Relaxed structures from a DFT study of an ordered monolayer of the thiol C4H10S (R-SH → RS* + ½ H2, R = butyl) on bare TiN(100)

They can include metastable forms, forms that only their symmetry keeps from distorting, and reference structures, such as a clean host or a free molecule. Many lattices were held, and may come from another functional. Learned potentials proposed many of the starting structures, and made any amorphous part.

A slab (8 C, 18 H, 20 N, 2 S and 20 Ti atoms), relaxed in rev-vdW-DF2 with the first 20 atoms held:
68
Lattice="0 10.77 0 -4.1423 -0.8285 0 0 0 30" pbc="T T F"
Ti -2.071 -0.414 1
N 0 0 1
N -2.485 1.657 1
Ti -0.414 2.071 1
Ti -2.9 3.728 1
N -0.828 4.142 1
N -3.314 5.799 1
Ti -1.243 6.213 1
Ti -3.728 7.87 1
N -1.657 8.285 1
N -2.071 -0.414 3.112
Ti 0 0 3.112
Ti -2.485 1.657 3.112
N -0.414 2.071 3.112
N -2.9 3.728 3.112
Ti -0.828 4.142 3.112
Ti -3.314 5.799 3.112
N -1.243 6.214 3.112
N -3.728 7.87 3.112
Ti -1.657 8.285 3.112
Ti -0.396 2.062 5.246
Ti -2.881 3.736 5.228
Ti -1.256 6.203 5.222
Ti -3.741 7.882 5.25
N -1.665 8.282 5.247
Ti -2.072 10.353 5.218
N -0.002 -0.001 5.253
N -2.473 1.659 5.253
N -0.811 4.142 5.267
N -3.325 5.799 5.268
Ti -2.453 1.651 7.264
N -2.819 3.7 7.285
N -1.309 6.241 7.27
Ti -1.678 8.29 7.257
N -2.087 10.342 7.297
N -0.386 2.094 7.375
Ti -0.805 4.166 7.37
Ti -3.337 5.772 7.368
N -3.744 7.861 7.383
Ti -0.006 0.009 7.458
S -0.194 5.478 9.519
H -1.808 9.028 9.674
S -0.336 0.168 9.828
H -2.427 3.215 9.921
H -0.115 8.531 10.051
C -0.906 9.261 10.292
C -3.134 3.767 10.571
H -0.259 2.895 11.001
H -2.542 4.535 11.096
C -3.814 2.819 11.556
H -2.468 7.353 11.564
H -2.102 1.537 11.821
C -1.3 9.169 11.764
H -2.162 9.835 11.946
H -0.779 7.079 11.983
H -0.389 4.219 12.175
C -1.641 7.738 12.192
H -0.465 9.549 12.382
C -2.803 2.107 12.458
H -4.051 0.391 12.965
H -2.197 2.86 12.991
C -3.454 1.166 13.472
C -2.021 7.644 13.669
H -2.889 8.284 13.901
H -2.28 6.611 13.954
H -2.692 0.66 14.087
H -4.127 1.714 14.153
H -1.187 7.972 14.312

A slab (8 C, 18 H, 20 N, 2 S and 20 Ti atoms), relaxed in rev-vdW-DF2 with the first 20 atoms held:
68
Lattice="5.7992 3.3138 0 -3.3138 5.7992 0 0 0 30" pbc="T T F"
N 0 0 1
Ti -0.414 2.071 1
N 1.657 2.485 1
Ti 3.728 2.9 1
N -0.828 4.142 1
Ti 1.243 4.556 1
N 3.314 4.971 1
Ti -1.243 6.213 1
N 0.828 6.628 1
Ti 2.9 7.042 1
Ti 0 0 3.112
N -0.414 2.071 3.112
Ti 1.657 2.485 3.112
N 3.728 2.9 3.112
Ti -0.828 4.142 3.112
N 1.243 4.557 3.112
Ti 3.314 4.971 3.112
N -1.243 6.213 3.112
Ti 0.828 6.628 3.112
N 2.9 7.042 3.112
Ti -0.432 2.046 5.23
N -0.828 4.14 5.238
Ti 1.267 4.54 5.227
Ti -1.227 6.238 5.219
Ti 2.874 7.058 5.221
N 0.002 0.006 5.271
N 1.651 2.48 5.275
Ti 3.725 2.903 5.267
N 3.306 4.975 5.278
N 0.833 6.625 5.269
Ti -0.821 4.14 7.215
N -0.48 2.104 7.306
N 1.206 4.493 7.293
N -1.175 6.185 7.257
N 2.931 7.103 7.268
Ti -0.005 0.041 7.391
Ti 1.651 2.435 7.379
Ti 3.259 4.972 7.389
Ti 0.875 6.644 7.389
N 3.727 2.901 7.468
S 1.037 0.963 9.532
S 2.124 6.021 9.557
H 0.29 4.472 9.859
H -0.858 2.328 10.2
C 1.07 4.885 10.529
H 4.076 3.383 10.628
C -0.197 1.604 10.709
H 1.685 4.036 10.868
H -0.091 6.516 11.312
C 4.774 3.818 11.37
H 0.371 2.158 11.475
H -1.36 4.382 11.716
C 0.413 5.614 11.701
H 2.12 8.788 11.685
H 3.358 5.194 12.252
C -0.607 4.745 12.441
H 1.195 5.963 12.402
H 2.459 2.813 12.585
C 4.003 4.358 12.579
H -0.106 3.848 12.847
H -1.847 6.374 13.199
C 3.171 3.287 13.281
H 4.722 4.793 13.297
C -1.31 5.489 13.577
H 3.815 2.485 13.678
H 2.592 3.705 14.121
H -2.044 4.842 14.085
H -0.588 5.838 14.334

A slab (8 C, 18 H, 20 N, 2 S and 20 Ti atoms), relaxed in rev-vdW-DF2 with the first 20 atoms held:
68
Lattice="0 10.77 0 -4.1423 -0.8285 0 0 0 30" pbc="T T F"
Ti -2.071 -0.414 1
N 0 0 1
N -2.485 1.657 1
Ti -0.414 2.071 1
Ti -2.9 3.728 1
N -0.828 4.142 1
N -3.314 5.799 1
Ti -1.243 6.213 1
Ti -3.728 7.87 1
N -1.657 8.285 1
N -2.071 -0.414 3.112
Ti 0 0 3.112
Ti -2.485 1.657 3.112
N -0.414 2.071 3.112
N -2.9 3.728 3.112
Ti -0.828 4.142 3.112
Ti -3.314 5.799 3.112
N -1.243 6.214 3.112
N -3.728 7.87 3.112
Ti -1.657 8.285 3.112
Ti -2.08 -0.413 5.216
Ti -0.395 2.068 5.224
N -0.819 4.142 5.249
Ti -1.243 6.209 5.22
Ti -3.729 7.857 5.241
N -1.66 8.282 5.249
N -2.469 1.663 5.274
Ti -2.893 3.747 5.25
N -3.315 5.798 5.256
N -0.006 10.764 5.259
N -0.365 2.12 7.285
Ti -0.813 4.153 7.258
N -1.25 6.204 7.303
Ti -1.665 8.277 7.257
N -2.12 10.306 7.266
Ti -0.016 0.018 7.368
Ti -2.44 1.634 7.357
N -2.876 3.725 7.383
N -3.737 7.886 7.369
Ti -3.319 5.81 7.472
S -1 0.816 9.553
H -0.918 4.894 9.729
S -3.563 5.958 9.846
H -2.417 9.638 9.797
H -3.365 3.55 10.085
C -0.005 5.12 10.329
H -0.769 9.357 10.428
C -1.602 10.082 10.404
H -1.606 3.271 11.651
C -2.106 -0.416 11.819
H -3.012 0.215 11.767
C -0.371 5.046 11.81
H -4.049 2.115 11.968
H -1.211 5.737 12.008
H -3.16 8.469 12.011
C -0.737 3.622 12.237
H -1.344 0.165 12.373
H -3.655 4.576 12.409
H -1.499 8.431 12.602
C -2.412 9.057 12.574
C -1.032 3.505 13.731
H -1.295 2.47 14.009
H -1.872 4.156 14.026
C -2.908 9.314 13.997
H -3.823 9.929 13.993
H -0.155 3.801 14.331
H -3.137 8.374 14.524
H -2.15 9.856 14.588

A slab (4 C, 9 H, 12 N, 1 S and 12 Ti atoms), relaxed in rev-vdW-DF2 with the first 12 atoms held:
38
Lattice="-3.3138 5.7992 0 -4.1423 -0.8285 0 0 0 30" pbc="T T F"
Ti -2.071 -0.414 1
N 0 0 1
Ti -4.557 1.243 1
N -2.485 1.657 1
N -4.971 3.314 1
Ti -2.9 3.728 1
N -2.071 -0.414 3.112
Ti 0 0 3.112
N -4.557 1.243 3.112
Ti -2.485 1.657 3.112
Ti -4.971 3.314 3.112
N -2.9 3.728 3.112
Ti -2.892 3.746 5.227
Ti -5.394 5.368 5.221
N -0.011 0.002 5.263
Ti -4.556 1.24 5.259
N -2.486 1.658 5.252
N -4.962 3.311 5.273
N -2.132 -0.391 7.279
Ti -2.488 1.651 7.255
N -2.843 3.701 7.288
N -4.557 1.242 7.429
Ti -4.945 3.339 7.371
Ti -3.33 5.776 7.37
S -3.959 4.56 9.558
H -2.627 0.117 9.743
H -4.821 0.783 10.393
C -1.848 -0.208 10.46
C -1.215 0.999 11.144
H -3.002 2.209 11.114
H -5.674 4.945 11.192
H -5.227 2.873 11.834
H -0.453 0.654 11.867
C -2.256 1.868 11.854
C -5.8 2.26 12.549
H -2.805 1.251 12.588
H -2.449 3.723 12.981
H -5.116 1.969 13.363

A slab (4 C, 9 H, 12 N, 1 S and 12 Ti atoms), relaxed in rev-vdW-DF2 with the first 12 atoms held:
38
Lattice="-3.3138 5.7992 0 -4.1423 -0.8285 0 0 0 30" pbc="T T F"
Ti -2.071 -0.414 1
N 0 0 1
Ti -4.557 1.243 1
N -2.485 1.657 1
N -4.971 3.314 1
Ti -2.9 3.728 1
N -2.071 -0.414 3.112
Ti 0 0 3.112
N -4.557 1.243 3.112
Ti -2.485 1.657 3.112
Ti -4.971 3.314 3.112
N -2.9 3.728 3.112
Ti -4.546 1.262 5.226
Ti -2.908 3.713 5.219
N -4.142 -0.826 5.253
N -2.474 1.656 5.274
N -4.981 3.317 5.263
Ti -5.384 5.383 5.257
N -4.5 1.217 7.285
N -2.96 3.754 7.277
Ti -3.315 5.796 7.257
N -2.071 -0.413 7.43
Ti -2.458 1.682 7.37
Ti -4.985 3.292 7.37
S -5.617 2.072 9.555
H -3.444 4.272 9.738
H -5.63 4.904 10.435
C -2.678 3.928 10.46
H -0.516 0.53 11.133
H -3.205 3.273 11.173
C -6.184 4.29 11.171
H -2.764 1.209 11.835
C -3.912 -0.637 11.874
H -5.438 3.927 11.901
C -3.313 0.588 12.561
H -3.633 5.379 12.613
H -4.101 1.212 13.013
H -2.607 0.302 13.359

A slab (4 C, 9 H, 12 N, 1 S and 12 Ti atoms), relaxed in rev-vdW-DF2 with the first 12 atoms held:
38
Lattice="-3.3138 5.7992 0 -4.1423 -0.8285 0 0 0 30" pbc="T T F"
Ti -2.071 -0.414 1
N 0 0 1
Ti -4.557 1.243 1
N -2.485 1.657 1
N -4.971 3.314 1
Ti -2.9 3.728 1
N -2.071 -0.414 3.112
Ti 0 0 3.112
N -4.557 1.243 3.112
Ti -2.485 1.657 3.112
Ti -4.971 3.314 3.112
N -2.9 3.728 3.112
Ti -2.892 3.744 5.225
Ti -5.396 5.368 5.226
N -0.012 0.002 5.267
Ti -4.556 1.242 5.257
N -2.486 1.657 5.252
N -4.962 3.312 5.269
N -2.134 -0.389 7.289
Ti -2.487 1.653 7.256
N -2.841 3.703 7.282
N -4.558 1.242 7.422
Ti -4.946 3.335 7.373
Ti -3.337 5.776 7.368
S -3.983 4.457 9.548
H -2.652 -0.009 9.863
H -4.42 0.958 10.419
H -1.978 2.24 10.578
C -5.278 5.263 10.55
H -5.865 4.447 10.998
C -1.114 1.827 11.138
C -1.456 0.42 11.63
H -4.513 2.899 11.922
H -0.581 -0.022 12.142
C -4.912 1.942 12.291
H -2.246 0.502 12.4
H -5.802 2.151 12.907
H -4.15 1.497 12.952

A slab (8 C, 18 H, 28 N, 2 S and 28 Ti atoms), relaxed in rev-vdW-DF2 with the first 28 atoms held:
84
Lattice="-5.7992 7.4561 0 -5.7992 -3.3138 0 0 0 30" pbc="T T F"
Ti -6.214 -1.243 1
N -4.142 -0.829 1
Ti -2.071 -0.414 1
N 0 0 1
N -6.628 0.828 1
Ti -4.557 1.243 1
N -2.485 1.657 1
N -9.113 2.485 1
Ti -7.042 2.9 1
N -4.971 3.314 1
Ti -2.9 3.728 1
Ti -9.527 4.556 1
N -7.456 4.971 1
Ti -5.385 5.385 1
N -6.214 -1.243 3.112
Ti -4.142 -0.829 3.112
N -2.071 -0.414 3.112
Ti 0 0 3.112
Ti -6.628 0.828 3.112
N -4.557 1.243 3.112
Ti -2.485 1.657 3.112
Ti -9.113 2.485 3.112
N -7.042 2.9 3.112
Ti -4.971 3.314 3.112
N -2.9 3.728 3.112
N -9.527 4.557 3.112
Ti -7.456 4.971 3.112
N -5.385 5.385 3.112
Ti -6.213 -1.236 5.229
N -4.135 -0.824 5.249
Ti -2.051 -0.399 5.239
Ti -4.584 1.238 5.217
Ti -7.061 2.878 5.225
N -4.968 3.312 5.249
Ti -9.549 4.548 5.216
N -7.46 4.968 5.243
Ti -5.373 5.385 5.206
N 0 -0.001 5.269
Ti -8.672 0.43 5.26
N -6.629 0.827 5.264
N -2.491 1.661 5.256
N -9.119 2.486 5.27
Ti -4.978 3.301 7.248
Ti -7.462 4.982 7.227
N -6.206 -1.268 7.338
Ti -4.15 -0.811 7.251
N -4.532 1.251 7.322
Ti -2.462 1.657 7.265
N -7.067 2.921 7.349
N -9.503 4.608 7.28
N -5.424 5.328 7.259
N -2.065 -0.411 7.415
Ti -9.135 2.508 7.371
N -2.906 3.729 7.434
Ti -11.574 4.114 7.377
Ti -6.631 0.843 7.459
S -10.294 3.404 9.553
H -5.358 4.458 9.711
S -5.999 0.94 9.775
H -2.197 1.972 10.018
H -8.34 1.139 10.347
H -7.347 5.941 10.26
C -5.274 5.31 10.418
C -7.481 0.618 10.801
C -1.987 2.451 11.001
H -7.38 3.565 10.963
C -6.638 5.591 11.039
H -4.566 4.994 11.203
H -6.886 -1.374 11.391
H -3.497 0.132 11.424
H -4.099 2.591 11.451
C -7.194 4.339 11.73
H -7.292 1.089 11.783
H -6.546 6.424 11.759
C -3.178 2.224 11.937
H -9.267 5.003 11.884
C -3.359 0.758 12.32
H -6.416 3.925 12.399
C -8.472 4.594 12.528
H -2.481 0.383 12.869
H -3.035 2.833 12.85
H -4.246 0.612 12.957
H -8.854 3.66 12.971
H -8.293 5.308 13.348

A slab (8 C, 18 H, 28 N, 2 S and 28 Ti atoms), relaxed in rev-vdW-DF2 with the first 28 atoms held:
84
Lattice="-5.7992 7.4561 0 -5.7992 -3.3138 0 0 0 30" pbc="T T F"
Ti -6.214 -1.243 1
N -4.142 -0.829 1
Ti -2.071 -0.414 1
N 0 0 1
N -6.628 0.828 1
Ti -4.557 1.243 1
N -2.485 1.657 1
N -9.113 2.485 1
Ti -7.042 2.9 1
N -4.971 3.314 1
Ti -2.9 3.728 1
Ti -9.527 4.556 1
N -7.456 4.971 1
Ti -5.385 5.385 1
N -6.214 -1.243 3.112
Ti -4.142 -0.829 3.112
N -2.071 -0.414 3.112
Ti 0 0 3.112
Ti -6.628 0.828 3.112
N -4.557 1.243 3.112
Ti -2.485 1.657 3.112
Ti -9.113 2.485 3.112
N -7.042 2.9 3.112
Ti -4.971 3.314 3.112
N -2.9 3.728 3.112
N -9.527 4.557 3.112
Ti -7.456 4.971 3.112
N -5.385 5.385 3.112
Ti -6.229 -1.254 5.205
Ti -2.058 -0.418 5.226
N -6.627 0.829 5.242
Ti -4.534 1.26 5.249
N -9.115 2.483 5.248
Ti -7.026 2.911 5.204
Ti -2.921 3.711 5.238
Ti -9.526 4.558 5.242
Ti -5.404 5.39 5.226
N -5.797 -3.308 5.27
N -4.142 -0.826 5.25
N -2.483 1.652 5.272
N -4.973 3.319 5.272
N -7.459 4.966 5.267
Ti -4.124 -0.836 7.244
Ti -6.626 0.832 7.229
Ti -9.126 2.495 7.239
N -6.18 -1.194 7.264
N -2.093 -0.473 7.291
N -7.078 2.845 7.261
N -5.362 5.443 7.287
Ti -0.038 0.035 7.368
N -4.556 1.244 7.432
Ti -2.479 1.661 7.388
Ti -4.975 3.32 7.378
N -2.901 3.731 7.408
N -9.528 4.558 7.419
Ti -7.423 4.938 7.366
S -6.094 4.223 9.542
S -1.232 1.061 9.563
H -7.08 2.015 9.752
H -2.393 -1.031 9.862
H -4.167 0.724 10.213
H -8.948 3.647 10.203
C -6.939 2.875 10.44
C -2.21 -0.155 10.513
C -8.282 3.303 11.022
C -3.53 0.389 11.055
H -9.179 1.335 11.144
H -6.256 2.538 11.237
H -4.456 -1.557 11.251
H -1.57 -0.51 11.339
H -6.299 0.083 11.635
H -3.338 1.29 11.67
H -8.129 4.186 11.671
H -5.174 6.357 11.653
C -8.979 2.193 11.814
C -4.27 -0.668 11.882
C -5.6 -0.174 12.447
C -10.291 2.673 12.435
H -8.299 1.823 12.603
H -3.614 -1.004 12.707
H -5.009 5.173 12.968
H -6.087 -0.949 13.06
H -5.46 0.72 13.079
H -10.114 3.493 13.151

A slab (8 C, 18 H, 28 N, 2 S and 28 Ti atoms), relaxed in rev-vdW-DF2 with the first 28 atoms held:
84
Lattice="-5.7992 7.4561 0 -5.7992 -3.3138 0 0 0 30" pbc="T T F"
Ti -6.214 -1.243 1
N -4.142 -0.829 1
Ti -2.071 -0.414 1
N 0 0 1
N -6.628 0.828 1
Ti -4.557 1.243 1
N -2.485 1.657 1
N -9.113 2.485 1
Ti -7.042 2.9 1
N -4.971 3.314 1
Ti -2.9 3.728 1
Ti -9.527 4.556 1
N -7.456 4.971 1
Ti -5.385 5.385 1
N -6.214 -1.243 3.112
Ti -4.142 -0.829 3.112
N -2.071 -0.414 3.112
Ti 0 0 3.112
Ti -6.628 0.828 3.112
N -4.557 1.243 3.112
Ti -2.485 1.657 3.112
Ti -9.113 2.485 3.112
N -7.042 2.9 3.112
Ti -4.971 3.314 3.112
N -2.9 3.728 3.112
N -9.527 4.557 3.112
Ti -7.456 4.971 3.112
N -5.385 5.385 3.112
Ti -6.225 -1.253 5.225
Ti -2.059 -0.402 5.227
Ti -8.683 0.412 5.218
Ti -4.566 1.236 5.241
N -9.114 2.487 5.243
Ti -7.043 2.902 5.235
N -4.969 3.312 5.243
Ti -9.523 4.56 5.24
Ti -5.396 5.387 5.215
N -4.142 -0.829 5.253
N -6.626 0.825 5.268
N -2.49 1.66 5.271
N -11.594 4.138 5.265
N -7.457 4.976 5.27
Ti -9.103 2.507 7.245
Ti -4.983 3.296 7.237
N -6.169 -1.288 7.284
Ti -4.149 -0.831 7.25
N -2.115 -0.373 7.292
N -2.949 3.758 7.27
N -5.333 5.346 7.265
Ti -6.652 0.82 7.374
N -4.563 1.24 7.419
Ti -2.467 1.689 7.37
N -7.042 2.903 7.424
N -9.524 4.562 7.407
Ti -7.441 4.995 7.369
Ti -5.813 7.42 7.368
S -7.552 -0.248 9.553
S -6.732 6.281 9.555
H -9.346 2.947 9.737
H -5.473 -1.454 9.756
H -5.164 4.449 9.924
H -5.039 0.971 10.419
C -6.118 -0.903 10.471
C -5.409 5.39 10.455
C -9.947 2.905 10.674
H -10.218 3.956 10.883
H -7.161 3.005 10.98
H -3.413 -0.807 11.131
H -6.485 -1.649 11.197
C -5.33 0.205 11.165
H -5.838 5.096 11.427
H -8.864 1.292 11.623
H -3.021 1.594 11.829
C -9.067 2.363 11.8
C -4.072 -0.312 11.869
H -5.984 0.716 11.894
C -7.751 3.129 11.904
H -7.934 4.208 12.042
H -4.355 -1.085 12.608
C -3.3 0.814 12.558
H -7.134 2.775 12.746
H -9.628 2.433 12.751
H -2.376 0.442 13.029
H -3.911 1.293 13.342
